Relaxed structures from a DFT study of interstitial N at the coincidence interface of Si-terminated CoSi2(111) with Si-terminated 3C-SiC(111)

They can include metastable forms and reference structures, such as a clean host or a free molecule. Learned potentials proposed many of the starting structures, and made any amorphous part.

A periodic cell (32 Co, 1 N and 64 Si atoms), relaxed in r2SCAN:
97
Lattice="10.6311 0 0 0 10.6311 0 0 0 10.6311" pbc="T T T"
Co 7.971 2.641 0.003
Co 10.62 10.619 0.004
Si 3.979 6.63 0.999
Si 1.326 1.304 1.334
Si 3.979 1.316 1.326
Si 6.638 1.319 1.332
Si 9.294 1.317 1.326
Si 3.987 3.941 1.271
Si 1.318 3.972 1.335
Si 6.634 3.978 1.311
Si 9.29 3.972 1.333
Si 1.295 6.632 1.269
Si 6.668 6.624 1.27
Si 9.296 6.632 1.324
Si 1.325 9.285 1.312
Si 3.978 9.316 1.269
Si 6.638 9.292 1.334
Si 9.305 9.282 1.333
Co 10.62 2.639 2.654
Co 5.298 2.671 2.653
Co 2.623 5.276 2.653
Co 7.942 5.314 2.653
N 3.971 6.639 2.654
Co 0.019 7.945 2.655
Co 5.335 7.985 2.654
Co 2.663 10.588 2.655
Co 7.972 10.62 2.654
Si 1.323 1.309 3.976
Si 3.981 1.312 3.982
Si 6.635 1.325 3.974
Si 9.297 1.311 3.982
Si 3.982 3.945 4.037
Si 1.322 3.967 3.974
Si 6.635 3.974 3.995
Si 9.287 3.977 3.975
Si 1.291 6.636 4.04
Si 6.665 6.628 4.036
Si 9.296 6.627 3.984
Si 1.326 9.281 3.997
Si 3.973 9.319 4.039
Si 6.642 9.287 3.972
Si 9.302 9.287 3.975
Si 3.981 6.63 4.309
Co 2.642 2.632 5.315
Co 7.971 2.641 5.303
Co 10.613 5.291 5.315
Co 7.976 7.967 5.314
Co 5.319 10.627 5.313
Co 10.62 10.618 5.305
Co 5.322 5.286 5.371
Co 2.636 7.973 5.373
Si 1.312 1.311 6.634
Si 3.979 1.316 6.641
Si 6.65 1.313 6.633
Si 9.294 1.316 6.636
Si 1.308 3.962 6.639
Si 9.297 3.959 6.636
Si 9.294 6.633 6.641
Si 6.648 9.302 6.638
Si 9.296 9.294 6.636
Si 3.977 3.943 6.657
Si 6.655 3.958 6.66
Si 1.297 6.622 6.659
Si 3.978 6.632 6.736
Si 6.663 6.63 6.658
Si 1.304 9.307 6.662
Si 3.985 9.312 6.658
Co 2.643 0.007 7.97
Co 5.318 2.622 7.968
Co 10.617 2.634 7.97
Co 2.631 5.278 7.97
Co 7.988 5.293 7.969
Co 5.33 7.981 7.969
Co 10.603 7.966 7.97
Co 7.974 10.625 7.969
Si 3.983 6.627 9.203
Si 1.311 1.316 9.306
Si 3.981 1.313 9.297
Si 6.648 1.318 9.305
Si 9.297 1.312 9.303
Si 3.976 3.948 9.282
Si 1.312 3.957 9.3
Si 6.656 3.953 9.277
Si 9.295 3.965 9.303
Si 1.297 6.629 9.281
Si 6.663 6.637 9.28
Si 9.296 6.626 9.298
Si 1.305 9.302 9.279
Si 3.983 9.316 9.281
Si 6.652 9.297 9.3
Si 9.294 9.3 9.304
Co 2.642 2.633 10.627
Co 5.324 5.287 10.567
Co 10.615 5.292 10.624
Co 2.638 7.973 10.566
Co 7.978 7.968 10.625
Co 5.319 10.628 10.623

A periodic cell (32 Co, 1 N and 64 Si atoms), relaxed in r2SCAN:
97
Lattice="10.6311 0 0 0 10.6311 0 0 0 10.6311" pbc="T T T"
Co 4.627 10.236 0.008
Si 0.701 3.589 1.248
Si 3.407 3.603 1.244
Si 6.022 3.583 1.236
Si 8.692 3.57 1.234
Si 0.722 6.228 1.228
Si 3.362 6.225 1.223
Si 6.071 6.243 1.218
Si 8.686 6.247 1.229
Si 8.723 8.922 1.247
Si 6.023 0.934 1.265
Si 8.687 0.923 1.291
Si 0.75 0.962 1.278
Si 3.349 0.968 1.294
Si 0.735 8.871 1.256
Si 3.33 8.866 1.267
Si 6.028 8.905 1.289
Co 4.692 7.53 2.542
Co 4.72 2.273 2.601
Co 10.009 2.254 2.586
Co 2.046 4.903 2.567
Co 7.366 4.877 2.56
Co 10.03 7.549 2.557
Co 2.029 10.223 2.583
Co 7.367 10.236 2.576
Si 5.992 6.173 3.849
Si 6.018 8.877 3.819
Si 0.692 0.906 3.927
Si 3.347 0.942 3.882
Si 6.043 0.93 3.913
Si 8.697 0.911 3.913
Si 6.071 3.543 3.945
Si 8.669 3.542 3.938
Si 0.721 3.572 3.895
Si 3.368 3.587 3.911
Si 0.724 6.233 3.897
Si 3.377 6.218 3.901
Si 8.72 6.186 3.852
Si 0.707 8.881 3.904
Si 3.343 8.861 3.867
Si 8.696 8.87 3.859
Co 7.342 7.476 5.106
Co 4.657 10.214 5.141
Co 2.036 2.251 5.226
Co 4.707 4.887 5.244
Co 10.027 4.893 5.214
Co 2.047 7.554 5.233
Co 7.393 2.162 5.348
Co 9.98 10.18 5.254
Si 5.93 8.76 6.261
Si 8.642 8.747 6.424
Si 3.361 0.914 6.529
Si 5.951 0.867 6.537
Si 0.762 3.624 6.544
Si 0.715 6.233 6.55
Si 6.035 6.211 6.536
Si 8.685 6.204 6.515
Si 3.34 8.909 6.529
Si 0.714 0.93 6.56
Si 8.803 0.858 6.627
Si 3.375 3.568 6.56
Si 6.028 3.558 6.576
Si 8.717 3.578 6.577
Si 3.411 6.27 6.565
Si 0.725 8.892 6.556
Co 9.985 7.576 7.848
Co 4.69 2.226 7.888
Co 10.108 2.354 7.907
Co 2.088 4.949 7.882
Co 7.354 4.912 7.877
Co 4.785 7.68 7.87
Co 6.862 9.858 7.879
Co 2.043 10.231 7.885
N 8.474 0.019 8.229
Si 8.797 8.996 9.116
Si 3.359 0.93 9.248
Si 0.775 0.956 9.236
Si 0.779 3.643 9.241
Si 3.391 3.598 9.218
Si 6.029 3.574 9.203
Si 8.684 3.635 9.209
Si 6.057 6.248 9.208
Si 8.693 6.242 9.21
Si 0.701 6.254 9.193
Si 3.417 6.28 9.183
Si 0.712 8.898 9.21
Si 3.332 8.912 9.23
Si 5.931 0.914 9.274
Si 8.917 1.171 9.45
Si 5.859 8.822 9.467
Co 7.336 2.24 10.535
Co 4.728 4.937 10.521
Co 10.011 4.916 10.54
Co 2.039 7.552 10.522
Co 7.41 7.643 10.513
Co 2.064 2.29 10.566
Co 10.086 10.246 10.616

A periodic cell (32 Co and 64 Si atoms), relaxed in r2SCAN:
96
Lattice="10.6311 0 0 0 10.6311 0 0 0 10.6311" pbc="T T T"
Si 0.714 0.915 1.24
Si 3.371 0.921 1.244
Si 6.03 0.915 1.24
Si 8.687 0.921 1.244
Si 0.713 3.579 1.244
Si 3.372 3.573 1.24
Si 6.029 3.579 1.244
Si 8.688 3.573 1.24
Si 0.714 6.231 1.24
Si 3.371 6.236 1.244
Si 6.03 6.231 1.24
Si 8.687 6.236 1.244
Si 0.713 8.894 1.244
Si 3.372 8.889 1.24
Si 6.029 8.894 1.244
Si 8.688 8.889 1.24
Co 4.701 2.247 2.571
Co 10.016 2.247 2.571
Co 2.043 4.905 2.571
Co 7.358 4.905 2.571
Co 4.701 7.563 2.571
Co 10.016 7.563 2.571
Co 2.043 10.22 2.571
Co 7.358 10.22 2.571
Si 0.713 0.921 3.902
Si 3.372 0.915 3.898
Si 6.029 0.921 3.902
Si 8.688 0.915 3.898
Si 0.714 3.573 3.898
Si 3.371 3.579 3.902
Si 6.03 3.573 3.898
Si 8.687 3.579 3.902
Si 0.713 6.236 3.902
Si 3.372 6.231 3.898
Si 6.029 6.236 3.902
Si 8.688 6.231 3.898
Si 0.714 8.889 3.898
Si 3.371 8.894 3.902
Si 6.03 8.889 3.898
Si 8.687 8.894 3.902
Co 2.043 2.247 5.229
Co 7.358 2.247 5.229
Co 4.701 4.905 5.229
Co 10.016 4.905 5.229
Co 2.043 7.563 5.229
Co 7.358 7.563 5.229
Co 4.7 10.22 5.229
Co 10.016 10.22 5.229
Si 0.714 0.915 6.556
Si 3.371 0.921 6.56
Si 6.03 0.915 6.556
Si 8.686 0.921 6.56
Si 0.713 3.579 6.56
Si 3.372 3.573 6.556
Si 6.029 3.579 6.56
Si 8.688 3.573 6.556
Si 0.714 6.231 6.556
Si 3.371 6.236 6.56
Si 6.03 6.231 6.556
Si 8.687 6.236 6.56
Si 0.713 8.894 6.56
Si 3.372 8.889 6.556
Si 6.029 8.894 6.559
Si 8.688 8.889 6.556
Co 4.701 2.247 7.887
Co 10.016 2.247 7.886
Co 2.043 4.905 7.886
Co 7.358 4.905 7.887
Co 4.7 7.562 7.887
Co 10.016 7.563 7.886
Co 2.043 10.22 7.887
Co 7.358 10.22 7.887
Si 0.713 0.921 9.217
Si 3.372 0.915 9.214
Si 6.029 0.921 9.217
Si 8.687 0.915 9.213
Si 0.714 3.573 9.213
Si 3.371 3.579 9.217
Si 6.03 3.573 9.214
Si 8.687 3.579 9.217
Si 0.713 6.236 9.217
Si 3.372 6.231 9.214
Si 6.029 6.236 9.217
Si 8.688 6.231 9.214
Si 0.714 8.889 9.213
Si 3.371 8.894 9.217
Si 6.03 8.888 9.214
Si 8.686 8.894 9.217
Co 2.043 2.247 10.544
Co 7.358 2.247 10.544
Co 4.7 4.905 10.544
Co 10.016 4.905 10.544
Co 2.043 7.563 10.544
Co 7.358 7.562 10.544
Co 4.701 10.22 10.544
Co 10.016 10.22 10.544

A periodic cell (32 Co, 1 N and 64 Si atoms), relaxed in r2SCAN:
97
Lattice="10.6311 0 0 0 10.6311 0 0 0 10.6311" pbc="T T T"
Si 1.287 1.334 1.294
Si 3.94 1.327 1.306
Si 6.596 1.333 1.31
Si 9.256 1.331 1.306
Si 1.285 3.977 1.298
Si 3.941 3.984 1.302
Si 6.594 3.977 1.314
Si 9.257 3.979 1.302
Si 1.273 6.634 1.302
Si 3.939 6.644 1.306
Si 6.611 6.635 1.303
Si 9.255 6.636 1.305
Si 1.27 9.307 1.305
Si 3.942 9.298 1.302
Si 6.609 9.308 1.306
Si 9.258 9.306 1.303
Co 7.932 0.006 2.63
Co 10.583 2.655 2.63
Co 2.603 5.317 2.623
Co 7.931 5.304 2.63
Co 5.28 7.971 2.611
Co 10.576 7.97 2.625
Co 2.602 10.625 2.623
Co 5.256 2.655 2.66
Si 3.948 1.269 3.931
Si 3.946 4.042 3.934
Si 9.257 6.635 3.95
Si 3.94 6.66 3.933
Si 6.616 6.662 3.946
Si 1.272 9.302 3.948
Si 3.937 9.281 3.938
Si 6.618 9.279 3.942
Si 1.282 1.337 3.964
Si 6.594 1.314 3.967
Si 9.25 1.335 3.964
Si 1.282 3.975 3.958
Si 6.596 3.997 3.964
Si 9.247 3.976 3.967
Si 1.269 6.639 3.951
Si 9.257 9.307 3.953
Co 2.589 2.658 5.266
Co 7.901 2.655 5.305
Co 10.574 5.316 5.281
Co 5.284 5.375 5.277
Co 2.59 7.969 5.269
Co 7.951 7.972 5.281
Co 5.285 10.568 5.277
Co 10.576 10.626 5.282
Si 3.947 0.999 6.627
Si 1.255 1.271 6.623
Si 6.63 1.27 6.612
Si 9.256 1.326 6.621
N 3.942 2.655 6.618
Si 1.252 4.04 6.627
Si 6.627 4.04 6.616
Si 9.257 3.985 6.618
Si 3.935 4.311 6.613
Si 9.255 6.644 6.621
Si 1.256 6.66 6.615
Si 3.94 6.737 6.623
Si 6.626 6.662 6.62
Si 3.941 9.204 6.616
Si 1.256 9.28 6.62
Si 6.625 9.282 6.624
Si 9.258 9.298 6.618
Co 10.611 2.655 7.935
Co 5.293 2.653 7.974
Co 7.936 5.316 7.958
Co 2.597 5.374 7.962
Co 5.291 7.972 7.97
Co 10.562 7.97 7.958
Co 2.597 10.567 7.962
Co 7.939 10.626 7.958
Si 1.286 1.314 9.275
Si 3.935 1.269 9.306
Si 6.599 1.335 9.281
Si 9.265 1.335 9.273
Si 1.287 3.997 9.272
Si 3.934 4.042 9.309
Si 6.599 3.974 9.275
Si 9.262 3.976 9.275
Si 6.61 6.64 9.291
Si 9.256 6.635 9.287
Si 1.263 6.662 9.297
Si 3.944 6.661 9.301
Si 1.265 9.279 9.293
Si 3.942 9.282 9.306
Si 6.612 9.303 9.288
Si 9.255 9.307 9.29
Co 10.581 0.007 10.61
Co 2.625 2.656 10.579
Co 7.93 2.655 10.609
Co 5.279 5.316 10.616
Co 10.581 5.304 10.609
Co 2.602 7.971 10.628
Co 7.936 7.972 10.615
Co 5.279 10.625 10.617

A periodic cell (32 Co, 1 N and 64 Si atoms), relaxed in r2SCAN:
97
Lattice="10.6311 0 0 0 10.6311 0 0 0 10.6311" pbc="T T T"
Co 5.334 0.001 0.02
Co 2.693 2.658 0.002
Co 8.006 2.66 0.043
Co 5.335 5.319 0.021
Co 10.625 5.375 0.018
Co 2.688 7.976 0.009
Co 7.96 7.974 0.024
Co 10.624 10.573 0.018
Si 1.341 1.005 1.353
Si 4.025 1.281 1.366
Si 6.653 1.329 1.358
Si 9.28 1.281 1.359
N 1.338 2.66 1.361
Si 4.023 4.039 1.361
Si 6.651 3.991 1.362
Si 9.279 4.038 1.354
Si 1.331 4.314 1.368
Si 6.653 6.641 1.359
Si 1.337 6.739 1.357
Si 4.02 6.666 1.358
Si 9.282 6.665 1.367
Si 1.336 9.212 1.363
Si 4.022 9.285 1.353
Si 6.651 9.309 1.361
Si 9.284 9.284 1.362
Co 7.969 0 2.699
Co 5.297 2.659 2.677
Co 10.611 2.662 2.718
Co 7.969 5.318 2.7
Co 2.679 5.378 2.702
Co 5.344 7.976 2.696
Co 10.615 7.974 2.711
Co 2.679 10.575 2.702
Si 1.34 1.28 4.05
Si 3.99 1.315 4.011
Si 6.644 1.343 4.018
Si 9.307 1.337 4.018
Si 1.34 4.04 4.046
Si 3.989 4.004 4.015
Si 6.644 3.976 4.014
Si 9.307 3.983 4.023
Si 6.651 6.644 4.029
Si 9.296 6.638 4.029
Si 1.332 6.667 4.046
Si 4.012 6.662 4.033
Si 1.331 9.284 4.041
Si 4.011 9.289 4.036
Si 6.652 9.307 4.026
Si 9.296 9.312 4.033
Co 5.326 0.01 5.349
Co 2.654 2.659 5.32
Co 5.326 5.309 5.349
Co 10.628 0 5.358
Co 7.975 2.659 5.353
Co 10.629 5.32 5.359
Co 2.673 7.976 5.367
Co 7.971 7.975 5.355
Si 1.337 1.329 6.674
Si 3.991 1.342 6.67
Si 6.652 1.326 6.674
Si 9.311 1.342 6.685
Si 1.336 3.99 6.678
Si 3.992 3.977 6.666
Si 6.651 3.993 6.677
Si 9.313 3.977 6.681
Si 1.337 6.642 6.675
Si 4.005 6.645 6.677
Si 6.652 6.637 6.674
Si 9.299 6.645 6.678
Si 1.335 9.308 6.677
Si 4.004 9.306 6.673
Si 6.652 9.313 6.677
Si 9.299 9.305 6.675
Co 2.675 -0.001 7.992
Co 7.978 0.01 8.002
Co 0.019 2.66 8.031
Co 5.328 2.66 7.998
Co 2.676 5.319 7.993
Co 7.978 5.309 8.002
Co 0 7.975 7.985
Co 5.332 7.976 7.996
Si 1.332 1.279 9.305
Si 3.997 1.337 9.328
Si 6.659 1.343 9.337
Si 9.314 1.316 9.336
Si 1.333 4.039 9.302
Si 3.996 3.982 9.333
Si 6.659 3.976 9.334
Si 9.314 4.004 9.341
Si 4.008 6.638 9.318
Si 6.652 6.644 9.325
Si 1.341 6.666 9.31
Si 9.293 6.662 9.315
Si 1.341 9.284 9.306
Si 4.007 9.312 9.322
Si 6.653 9.306 9.322
Si 9.292 9.288 9.318

A periodic cell (52 C, 36 Co, 1 N and 124 Si atoms), relaxed in r2SCAN with the first 53 atoms held:
213
Lattice="11.2757 0 0 -5.6379 9.765 0 0 0 22.6216" pbc="T T T"
Co 0.56 2.131 0.224
Co 3.724 2.077 0.18
Co 7.621 2.184 0.18
Co 5.58 5.506 0.18
Co -4.067 8.218 0.224
Co 3.518 9.182 0.224
Co -1.726 5.23 0.847
Co 1.977 5.653 0.847
Co -0.24 8.648 0.847
Si 2.005 0.775 1.145
Si 9.608 1.346 1.145
Si 5.312 7.645 1.145
Si 5.624 1.184 1.162
Si 0.259 4.25 1.183
Si 3.857 4.306 1.162
Si 7.444 4.276 1.162
Si -2.081 7.419 1.183
Si 1.834 7.861 1.183
Si 0.004 0 19.827
Si 6.062 1.487 19.945
Si 0.769 2.977 19.949
Si 3.901 3.776 19.945
Si 6.963 4.503 19.945
Si -3.438 7.615 19.949
Si 2.681 8.939 19.949
Si 2.999 0.852 20.002
Si 9.044 2.169 20.002
Si -1.332 5.279 19.962
Si 1.738 5.97 19.962
Si 4.882 6.745 20.002
Si -0.395 8.283 19.962
C -0.994 3.494 20.524
C 2.13 4.197 20.493
C -3.062 5.826 20.493
C 3.115 7.154 20.524
C -2.11 8.883 20.524
C 0.944 9.508 20.493
C 9.593 0.386 20.564
C 1.181 1.268 20.564
C 4.352 2.074 20.629
C 7.309 2.729 20.629
C 5.264 4.963 20.629
C 0.004 6.51 20.604
C 6.151 8.112 20.564
Si 5.642 3.255 22.177
Si 0.004 0 22.281
Si 2.08 3.745 22.298
Si -3.429 6.095 22.298
Si 1.361 9.69 22.298
Si -1.45 3.329 22.35
Si 3.486 6.842 22.35
Si -2.024 9.36 22.35
Si 0.004 6.51 22.529
Si 0.13 2.124 2.621
Si 3.713 2.126 2.608
Si 7.522 2.157 2.615
Si 5.591 5.439 2.616
Si -3.89 8.543 2.621
Si 3.683 8.811 2.628
Si 1.808 5.346 2.989
Si -1.988 5.431 2.988
Si -0.002 8.665 2.998
Co 1.893 0.95 3.416
Co 5.628 1.092 3.421
Co 9.443 1.167 3.419
Co -0.095 4.278 3.449
Co 3.724 4.284 3.419
Co 7.416 4.319 3.449
Co 1.886 7.559 3.444
Co 5.481 7.595 3.42
Co -1.941 7.611 3.471
Si 7.546 0.034 4.245
Si 5.582 3.228 4.223
Si 1.845 3.143 4.252
Si 9.305 3.245 4.327
Si -0.051 6.479 4.314
Si 3.725 6.454 4.302
Si 7.384 6.517 4.267
Si 5.596 9.743 4.302
Si -1.899 9.76 4.309
Si 5.568 1.04 5.745
Si 3.683 4.323 5.745
Si 1.794 1.01 5.772
Si 9.37 1.06 5.773
Si -0.057 4.303 5.77
Si 7.477 4.314 5.771
Si -1.948 7.553 5.78
Si 1.815 7.573 5.765
Si 5.552 7.59 5.774
Co 1.8 3.216 6.54
Co 5.571 3.223 6.482
Co 1.803 9.732 6.529
Co 9.38 3.226 6.605
Co -0.061 6.475 6.571
Co 3.667 6.493 6.572
Co 7.463 6.491 6.563
Co -1.96 9.692 6.588
Co 5.561 9.726 6.691
Si 3.698 2.129 7.16
Si 7.459 2.15 7.204
Si 5.562 5.394 7.209
Si -0.028 2.118 7.434
Si -1.929 5.389 7.376
Si 1.804 5.387 7.354
Si -3.853 8.633 7.424
Si -0.07 8.63 7.359
Si 3.64 8.655 7.378
Si 5.576 3.24 8.75
Si 1.835 3.261 8.828
Si 7.486 6.432 8.849
Si -0.07 6.468 8.83
Si 3.611 6.525 8.831
Si -1.979 9.643 8.837
Si 1.708 9.74 8.819
Si -1.843 3.217 8.872
Si 5.421 9.659 8.99
Co 3.713 2.132 9.356
Co 7.447 2.18 9.409
Co 5.545 5.392 9.417
Co -1.835 5.329 9.787
Co 1.804 5.449 9.757
Co -3.941 8.518 9.838
Co -0.183 8.593 9.801
Co 3.516 8.759 9.822
Co 0.087 2.07 9.887
Si 5.598 1.108 10.147
Si 3.724 4.257 10.144
Si 7.405 4.325 10.147
Si 9.217 1.226 10.249
Si 5.334 7.413 10.227
Si 1.72 7.591 10.208
Si 0.033 4.247 10.255
Si -2.031 7.474 10.255
Si 2.247 1.003 10.416
N 0.652 0.286 10.677
Si -1.344 5.286 12.287
Si 1.754 5.964 12.288
Si -0.35 8.311 12.262
Si 2.743 8.96 12.305
Si 6.088 1.498 12.443
Si 0.796 3.024 12.429
Si -3.394 7.593 12.399
Si 0.115 0.052 12.459
Si 9.112 2.2 12.453
Si 3.919 3.792 12.461
Si 6.974 4.506 12.457
Si 4.855 6.784 12.456
Si 3.063 0.821 12.571
C 0.013 6.518 12.929
C 9.633 0.466 13.046
C -0.922 3.524 13.04
C 2.157 4.244 13.027
C -3.03 5.805 13.025
C 3.088 7.218 13.003
C -2.089 8.819 13.046
C 0.971 9.511 12.979
C 1.307 1.315 13.139
C 4.373 2.05 13.088
C 7.39 2.74 13.059
C 5.248 5.024 13.064
C 6.151 8.072 13.052
Si 9.579 0.484 14.94
Si -0.881 3.525 14.927
Si 2.171 4.27 14.931
Si -3.009 5.782 14.926
Si 0.018 6.518 14.851
Si 3.062 7.246 14.899
Si 6.124 8.039 14.948
Si -2.116 8.786 14.931
Si 0.917 9.505 14.893
Si 1.31 1.296 14.996
Si 4.362 2.031 14.975
Si 7.394 2.749 14.952
Si 5.237 5.024 14.956
C 7.836 0.988 15.544
C 0.434 4.774 15.523
C -1.7 7.026 15.527
C 1.325 7.751 15.509
C 4.369 8.494 15.532
C 4.813 0.266 15.55
C -0.44 1.775 15.556
C 2.619 2.536 15.581
C 5.666 3.271 15.571
C 8.68 4.018 15.561
C 3.492 5.513 15.553
C 6.543 6.281 15.557
C -3.855 9.298 15.55
Si 7.816 0.971 17.443
Si -0.451 1.764 17.433
Si 0.43 4.771 17.427
Si -1.705 7.025 17.429
Si 1.318 7.749 17.418
Si 4.363 8.491 17.42
Si -3.868 9.293 17.431
Si 4.781 0.261 17.453
Si 2.597 2.54 17.464
Si 5.656 3.264 17.453
Si 8.686 3.999 17.459
Si 3.494 5.525 17.454
Si 6.552 6.277 17.451
C 0.013 0.005 17.975
C 0.835 3.017 18.05
C -3.427 7.553 18.048
C 2.633 8.975 18.042
C 3.036 0.802 18.083
C 6.074 1.505 18.059
C 9.087 2.221 18.084
C 3.925 3.78 18.066
C 6.962 4.504 18.064
C -1.295 5.272 18.062
C 1.741 6.004 18.058
C 4.831 6.759 18.081
C -0.407 8.267 18.059

A periodic cell (52 C, 36 Co, 1 N and 124 Si atoms), relaxed in r2SCAN with the first 53 atoms held:
213
Lattice="11.2757 0 0 -5.6379 9.765 0 0 0 22.6216" pbc="T T T"
Co 0.56 2.131 0.224
Co 3.724 2.077 0.18
Co 7.621 2.184 0.18
Co 5.58 5.506 0.18
Co -4.067 8.218 0.224
Co 3.518 9.182 0.224
Co -1.726 5.23 0.847
Co 1.977 5.653 0.847
Co -0.24 8.648 0.847
Si 2.005 0.775 1.145
Si 9.608 1.346 1.145
Si 5.312 7.645 1.145
Si 5.624 1.184 1.162
Si 0.259 4.25 1.183
Si 3.857 4.306 1.162
Si 7.444 4.276 1.162
Si -2.081 7.419 1.183
Si 1.834 7.861 1.183
Si 0.004 0 19.827
Si 6.062 1.487 19.945
Si 0.769 2.977 19.949
Si 3.901 3.776 19.945
Si 6.963 4.503 19.945
Si -3.438 7.615 19.949
Si 2.681 8.939 19.949
Si 2.999 0.852 20.002
Si 9.044 2.169 20.002
Si -1.332 5.279 19.962
Si 1.738 5.97 19.962
Si 4.882 6.745 20.002
Si -0.395 8.283 19.962
C -0.994 3.494 20.524
C 2.13 4.197 20.493
C -3.062 5.826 20.493
C 3.115 7.154 20.524
C -2.11 8.883 20.524
C 0.944 9.508 20.493
C 9.593 0.386 20.564
C 1.181 1.268 20.564
C 4.352 2.074 20.629
C 7.309 2.729 20.629
C 5.264 4.963 20.629
C 0.004 6.51 20.604
C 6.151 8.112 20.564
Si 5.642 3.255 22.177
Si 0.004 0 22.281
Si 2.08 3.745 22.298
Si -3.429 6.095 22.298
Si 1.361 9.69 22.298
Si -1.45 3.329 22.35
Si 3.486 6.842 22.35
Si -2.024 9.36 22.35
Si 0.004 6.51 22.529
Si 0.095 2.145 2.63
Si 3.693 2.148 2.606
Si 7.489 2.174 2.605
Si 5.557 5.455 2.598
Si -3.917 8.557 2.621
Si 3.651 8.819 2.625
Si 1.758 5.381 2.99
Si -2.042 5.452 2.978
Si -0.059 8.701 3
Co 1.867 0.975 3.401
Co 5.6 1.128 3.428
Co 9.404 1.181 3.397
Co -0.139 4.303 3.436
Co 3.681 4.32 3.407
Co 7.353 4.335 3.43
Co 1.834 7.591 3.439
Co 5.44 7.601 3.397
Co -1.986 7.629 3.483
Si 7.5 0.055 4.242
Si 1.809 3.172 4.237
Si 5.522 3.254 4.246
Si 7.333 6.531 4.244
Si 5.564 9.76 4.239
Si 3.708 0.025 4.302
Si 9.244 3.269 4.263
Si -0.1 6.504 4.311
Si 3.672 6.487 4.302
Si 9.298 1.094 5.739
Si 7.369 4.338 5.738
Si 3.629 4.358 5.745
Si 5.488 7.599 5.739
Si 1.759 1.048 5.755
Si 5.51 1.079 5.757
Si -0.122 4.33 5.761
Si -2.008 7.58 5.788
Si 1.758 7.605 5.76
Co 1.765 3.256 6.517
Co 5.482 3.252 6.518
Co 9.253 3.277 6.501
Co 7.382 6.504 6.52
Co 1.754 9.756 6.531
Co -0.11 6.502 6.568
Co 3.603 6.531 6.583
Co -2.001 9.73 6.574
Co 5.501 9.743 6.558
Si 7.385 2.177 7.198
Si 5.494 5.422 7.236
Si 3.621 2.146 7.273
Si -0.143 2.179 7.259
Si -2.013 5.425 7.322
Si -3.905 8.658 7.335
Si 1.751 5.414 7.365
Si -0.13 8.667 7.36
Si 3.61 8.703 7.384
Si 7.296 0.017 8.818
Si 1.755 3.271 8.806
Si 5.406 3.256 8.791
Si 9.245 3.259 8.755
Si -0.138 6.502 8.821
Si 7.379 6.456 8.8
Si 3.553 6.582 8.848
Si -2.044 9.676 8.834
Si 5.447 9.742 8.843
Co 7.307 2.211 9.405
Co 3.547 2.082 9.536
Co -0.173 2.191 9.523
Co 5.432 5.453 9.453
Co -1.972 5.391 9.687
Co -3.983 8.587 9.67
Co 1.742 5.474 9.826
Co -0.22 8.607 9.809
Co 3.489 8.816 9.845
Si -0.127 4.355 10.105
Si 7.302 4.361 10.135
Si 5.501 1.103 10.166
Si 9.142 1.276 10.215
Si 3.638 4.266 10.195
Si -2.117 7.527 10.208
Si 5.336 7.546 10.211
Si 1.689 7.634 10.208
Si 1.804 0.96 10.295
N 0.451 1.62 11.246
Si -1.303 5.266 12.29
Si 1.76 5.92 12.269
Si -0.329 8.304 12.253
Si 2.769 8.963 12.316
Si 6.109 1.497 12.45
Si 4.873 6.798 12.437
Si -3.38 7.613 12.386
Si 3.085 0.818 12.534
Si 9.107 2.19 12.453
Si 3.942 3.781 12.474
Si 6.986 4.507 12.457
Si 0.124 0.206 12.569
Si 0.853 2.821 12.571
C 0.035 6.504 12.921
C -0.869 3.486 13.008
C 2.163 4.182 13.019
C -3.005 5.803 13.008
C 3.098 7.2 12.989
C 6.161 8.117 13.025
C -2.06 8.818 13.024
C 0.99 9.508 12.98
C 9.621 0.484 13.105
C 4.4 2.043 13.094
C 7.402 2.746 13.062
C 5.266 5.035 13.063
C 1.446 1.241 13.361
Si 0.035 6.508 14.846
Si -0.85 3.509 14.926
Si 2.188 4.246 14.939
Si -2.99 5.778 14.914
Si 3.075 7.237 14.889
Si 6.138 8.045 14.947
Si -2.099 8.78 14.928
Si 0.93 9.502 14.893
Si 9.581 0.485 14.975
Si 4.38 2.024 14.983
Si 7.407 2.746 14.953
Si 5.253 5.024 14.951
Si 1.376 1.253 15.138
C 8.704 4.01 15.549
C 0.452 4.763 15.523
C 3.504 5.505 15.547
C 6.559 6.279 15.548
C -1.681 7.018 15.521
C 1.339 7.745 15.505
C 4.379 8.487 15.537
C 4.826 0.259 15.553
C 7.84 0.988 15.561
C -0.415 1.763 15.584
C 2.658 2.539 15.637
C 5.682 3.271 15.572
C -3.825 9.251 15.611
Si 0.441 4.766 17.428
Si 6.563 6.274 17.448
Si -1.694 7.019 17.427
Si 1.327 7.745 17.415
Si 4.371 8.485 17.422
Si 4.788 0.256 17.455
Si 7.818 0.969 17.451
Si -0.444 1.762 17.451
Si 2.619 2.545 17.496
Si 5.667 3.263 17.453
Si 8.7 3.995 17.454
Si 3.503 5.522 17.453
Si -3.853 9.266 17.465
C 2.639 8.972 18.043
C -5.616 9.762 17.982
C 3.045 0.796 18.095
C 6.078 1.503 18.062
C 9.092 2.219 18.089
C 0.846 3.015 18.059
C 3.94 3.784 18.078
C 6.974 4.501 18.059
C -1.285 5.268 18.06
C 1.749 6.002 18.057
C 4.839 6.755 18.08
C -3.414 7.535 18.064
C -0.399 8.262 18.058
